Relaxed structures: Fm-3m NaF(100) on Fm-3m SrS(100)

9 cells of NaF(100) on 5 of SrS(100), with [01-1] along [01-3]; the film is strained by −1.2% and −1.2% in the plane and +0.7% along its normal. The learned potential PET-MAD placed the film on the substrate, for up to three pairs of terminations. DFT then relaxed up to 6 Å on each side of the interface, with the rest of the substrate held and the rest of the film rigid, and the same atoms of each slab alone.

The interface (72 F, 72 Na, 30 S and 30 Sr atoms), relaxed in r2SCAN+rVV10:
204
Lattice="4.2603 8.5205 0 -8.5205 4.2603 0 0 0 48" pbc="T T F"
S -8.517 4.264 6.934
S -4.257 4.264 6.934
S 0.004 4.264 6.934
S -4.257 8.524 6.934
S 0.004 8.524 6.934
Sr -2.126 2.133 6.98
Sr -6.387 6.393 6.98
Sr -2.126 6.393 6.98
Sr 2.134 6.393 6.98
Sr -2.126 10.653 6.98
S -2.127 2.134 9.938
Sr -8.516 4.264 9.922
Sr -4.255 4.264 9.922
Sr 0.005 4.264 9.922
S -6.387 6.395 9.938
S -2.127 6.395 9.938
S 2.133 6.395 9.938
Sr -4.255 8.524 9.922
Sr 0.005 8.524 9.922
S -2.127 10.655 9.938
S 0 0 12.944
Sr -2.13 2.13 12.944
S -4.26 4.26 12.944
S 0 4.26 12.944
Sr -6.39 6.39 12.944
Sr -2.13 6.39 12.944
Sr 2.13 6.39 12.944
S -4.26 8.521 12.944
S 0 8.521 12.944
Sr -2.13 10.651 12.944
Sr 0 0 15.957
S -2.13 2.13 15.957
Sr -4.26 4.26 15.957
Sr 0 4.26 15.957
S -6.39 6.39 15.957
S -2.13 6.39 15.957
S 2.13 6.39 15.957
Sr -4.26 8.521 15.957
Sr 0 8.521 15.957
S -2.13 10.651 15.957
S -4.258 4.26 18.928
S -0.002 0.002 18.974
Sr -2.125 2.122 18.963
S 0.005 4.258 18.974
Sr -6.391 6.398 18.962
Sr -2.12 6.393 18.963
Sr 2.132 6.39 18.987
S -4.256 8.524 18.974
S 0 8.517 18.974
Sr -2.136 10.648 18.963
Sr -4.258 4.259 21.821
S -6.363 6.37 21.948
Sr -0.041 0.055 21.97
S -2.15 2.15 21.952
Sr 0.049 4.205 21.972
S -2.147 6.366 21.95
S 2.134 6.389 22.017
Sr -0.051 8.475 21.972
Sr -4.202 8.564 21.972
S -2.108 10.674 21.951
F -0.548 0.597 24.596
F 0.585 3.679 24.599
F -0.57 7.962 24.59
F -3.652 9.097 24.608
Na -1.496 2.777 24.77
Na -6.987 5.762 24.763
Na -2.747 7.015 24.766
Na -1.474 10.045 24.768
Na 0.014 5.812 24.965
Na -5.785 8.523 24.971
Na 1.561 8.542 24.964
Na -4.226 11.249 24.97
F -3.596 2.128 25.067
F -6.379 3.626 25.064
F -2.093 4.916 25.066
F -4.887 6.416 25.061
Na -4.237 4.273 25.198
F 2.152 6.404 25.239
Na -0.652 0.701 27.229
F -1.386 2.804 27.208
Na 0.694 3.579 27.228
F -7.092 5.737 27.208
F -2.772 7.123 27.207
Na -0.67 7.858 27.23
Na -3.548 9.203 27.223
F -1.445 9.938 27.208
Na -3.548 2.132 27.288
Na -6.377 3.579 27.286
Na -2.098 4.962 27.288
F 0.008 5.717 27.274
Na -4.931 6.411 27.285
F -5.686 8.518 27.275
F 1.466 8.546 27.274
F -4.224 11.347 27.275
F -4.238 4.272 27.388
Na 2.151 6.403 27.379
F -0.678 0.716 29.559
F -3.532 2.135 29.58
Na -1.399 2.84 29.555
F -6.373 3.566 29.58
F 0.723 3.567 29.559
Na -4.237 4.271 29.613
F -2.1 4.976 29.58
Na -7.076 5.701 29.553
Na 0.017 5.697 29.58
F -4.942 6.407 29.58
F 2.153 6.402 29.61
Na -2.807 7.11 29.553
F -0.682 7.831 29.559
Na -5.663 8.525 29.579
Na 1.449 8.538 29.581
F -3.532 9.232 29.558
Na -1.408 9.953 29.553
Na -4.23 11.365 29.58
Na -0.686 0.721 31.876
Na -3.526 2.141 31.876
F -1.396 2.851 31.876
Na -6.366 3.561 31.876
Na 0.734 3.561 31.876
F -4.236 4.271 31.876
Na -2.106 4.981 31.876
F -7.076 5.691 31.876
F 0.024 5.691 31.876
Na -4.946 6.401 31.876
Na 2.154 6.401 31.876
F -2.816 7.111 31.876
Na -0.686 7.821 31.876
F -5.656 8.531 31.876
F 1.444 8.531 31.876
Na -3.526 9.241 31.876
F -1.396 9.951 31.876
F -4.236 11.371 31.876
F -0.686 0.721 34.164
F -3.526 2.141 34.164
Na -1.396 2.851 34.164
F -6.366 3.561 34.164
F 0.734 3.561 34.164
Na -4.236 4.271 34.164
F -2.106 4.981 34.164
Na -7.076 5.691 34.164
Na 0.024 5.691 34.164
F -4.946 6.401 34.164
F 2.154 6.401 34.164
Na -2.816 7.111 34.164
F -0.686 7.821 34.164
Na -5.656 8.531 34.164
Na 1.444 8.531 34.164
F -3.526 9.241 34.164
Na -1.396 9.951 34.164
Na -4.236 11.371 34.164
Na -0.686 0.721 36.452
Na -3.526 2.141 36.452
F -1.396 2.851 36.452
Na -6.366 3.561 36.452
Na 0.734 3.561 36.452
F -4.236 4.271 36.452
Na -2.106 4.981 36.452
F -7.076 5.691 36.452
F 0.024 5.691 36.452
Na -4.946 6.401 36.452
Na 2.154 6.401 36.452
F -2.816 7.111 36.452
Na -0.686 7.821 36.452
F -5.656 8.531 36.452
F 1.444 8.531 36.452
Na -3.526 9.241 36.452
F -1.396 9.951 36.452
F -4.236 11.371 36.452
F -0.679 0.725 38.748
F -3.519 2.145 38.748
F -6.36 3.565 38.748
F 0.741 3.565 38.748
F -2.099 4.985 38.748
F -4.94 6.405 38.748
F 2.161 6.405 38.748
F -0.679 7.825 38.748
F -3.519 9.245 38.748
Na -1.39 2.854 38.755
Na -4.231 4.275 38.755
Na -7.071 5.695 38.755
Na 0.03 5.695 38.755
Na -2.811 7.115 38.755
Na -5.651 8.535 38.755
Na 1.45 8.535 38.755
Na -1.39 9.955 38.755
Na -4.231 11.375 38.755
Na -0.686 0.719 41.039
Na -3.527 2.139 41.039
Na -6.367 3.559 41.039
Na 0.734 3.559 41.039
Na -2.107 4.979 41.039
Na -4.947 6.399 41.039
Na 2.154 6.399 41.039
Na -0.686 7.82 41.039
Na -3.527 9.24 41.039
F -1.396 2.85 41.076
F -4.236 4.27 41.076
F -7.076 5.69 41.076
F 0.025 5.69 41.076
F -2.816 7.11 41.076
F -5.656 8.53 41.076
F 1.445 8.53 41.076
F -1.396 9.95 41.076
F -4.236 11.37 41.076

The strained slab of Fm-3m NaF(100) alone (72 F and 72 Na atoms), relaxed in r2SCAN+rVV10:
144
Lattice="4.2603 8.5205 0 -8.5205 4.2603 0 0 0 30.24" pbc="T T F"
F -0.684 0.717 7.073
F -3.525 2.138 7.073
Na -1.395 2.848 7.088
F -6.365 3.558 7.074
F 0.736 3.558 7.073
Na -4.235 4.268 7.094
F -2.104 4.978 7.073
Na -7.075 5.687 7.09
Na 0.026 5.688 7.09
F -4.944 6.397 7.074
F 2.156 6.398 7.073
Na -2.815 7.107 7.089
F -0.684 7.818 7.073
Na -5.654 8.528 7.088
Na 1.445 8.528 7.088
F -3.524 9.238 7.073
Na -1.395 9.948 7.089
Na -4.234 11.368 7.089
Na -0.684 0.718 9.38
Na -3.524 2.138 9.38
F -1.394 2.848 9.383
Na -6.365 3.559 9.382
Na 0.736 3.559 9.38
F -4.234 4.268 9.385
Na -2.104 4.978 9.38
F -7.074 5.688 9.385
F 0.026 5.689 9.384
Na -4.944 6.398 9.381
Na 2.156 6.399 9.38
F -2.814 7.109 9.384
Na -0.685 7.819 9.38
F -5.654 8.529 9.384
F 1.446 8.529 9.384
Na -3.524 9.239 9.38
F -1.394 9.949 9.384
F -4.234 11.369 9.384
F -0.683 0.719 11.684
F -3.522 2.139 11.684
Na -1.393 2.849 11.683
F -6.363 3.559 11.684
F 0.737 3.56 11.683
Na -4.232 4.269 11.684
F -2.102 4.979 11.683
Na -7.074 5.69 11.684
Na 0.027 5.69 11.684
F -4.943 6.399 11.684
F 2.158 6.399 11.684
Na -2.813 7.11 11.684
F -0.683 7.82 11.684
Na -5.653 8.529 11.684
Na 1.447 8.529 11.684
F -3.523 9.24 11.684
Na -1.393 9.95 11.685
Na -4.233 11.37 11.684
Na -0.682 0.72 13.983
Na -3.522 2.14 13.983
F -1.392 2.85 13.983
Na -6.362 3.56 13.983
Na 0.738 3.56 13.983
F -4.232 4.27 13.983
Na -2.102 4.98 13.983
F -7.072 5.69 13.983
F 0.028 5.69 13.983
Na -4.942 6.4 13.983
Na 2.158 6.4 13.983
F -2.812 7.11 13.983
Na -0.682 7.82 13.983
F -5.652 8.53 13.983
F 1.448 8.53 13.983
Na -3.522 9.24 13.983
F -1.392 9.95 13.983
F -4.232 11.37 13.983
F -0.682 0.72 16.271
F -3.522 2.14 16.271
Na -1.392 2.85 16.271
F -6.362 3.56 16.271
F 0.738 3.56 16.271
Na -4.232 4.27 16.271
F -2.102 4.98 16.271
Na -7.072 5.69 16.271
Na 0.028 5.69 16.271
F -4.942 6.4 16.271
F 2.158 6.4 16.271
Na -2.812 7.11 16.271
F -0.682 7.82 16.271
Na -5.652 8.53 16.271
Na 1.448 8.53 16.271
F -3.522 9.24 16.271
Na -1.392 9.95 16.271
Na -4.232 11.37 16.271
Na -0.682 0.72 18.559
Na -3.522 2.14 18.559
F -1.392 2.85 18.559
Na -6.362 3.56 18.559
Na 0.738 3.56 18.559
F -4.232 4.27 18.559
Na -2.102 4.98 18.559
F -7.072 5.69 18.559
F 0.028 5.69 18.559
Na -4.942 6.4 18.559
Na 2.158 6.4 18.559
F -2.812 7.11 18.559
Na -0.682 7.82 18.559
F -5.652 8.53 18.559
F 1.448 8.53 18.559
Na -3.522 9.24 18.559
F -1.392 9.95 18.559
F -4.232 11.37 18.559
F -0.675 0.724 20.856
F -3.515 2.144 20.856
Na -1.386 2.853 20.863
F -6.356 3.564 20.856
F 0.745 3.564 20.856
Na -4.226 4.274 20.863
F -2.095 4.984 20.856
Na -7.067 5.694 20.863
Na 0.034 5.694 20.863
F -4.936 6.404 20.856
F 2.165 6.404 20.856
Na -2.806 7.114 20.863
F -0.675 7.824 20.856
Na -5.647 8.534 20.863
Na 1.454 8.534 20.863
F -3.515 9.244 20.856
Na -1.386 9.954 20.863
Na -4.226 11.374 20.863
Na -0.682 0.718 23.146
Na -3.522 2.138 23.146
Na -6.363 3.558 23.146
Na 0.738 3.558 23.146
Na -2.102 4.978 23.146
Na -4.942 6.398 23.146
Na 2.158 6.398 23.146
Na -0.682 7.819 23.146
Na -3.522 9.239 23.146
F -1.391 2.849 23.183
F -4.232 4.269 23.183
F -7.072 5.689 23.183
F 0.029 5.689 23.183
F -2.812 7.109 23.183
F -5.652 8.529 23.183
F 1.449 8.529 23.183
F -1.392 9.949 23.183
F -4.232 11.369 23.183
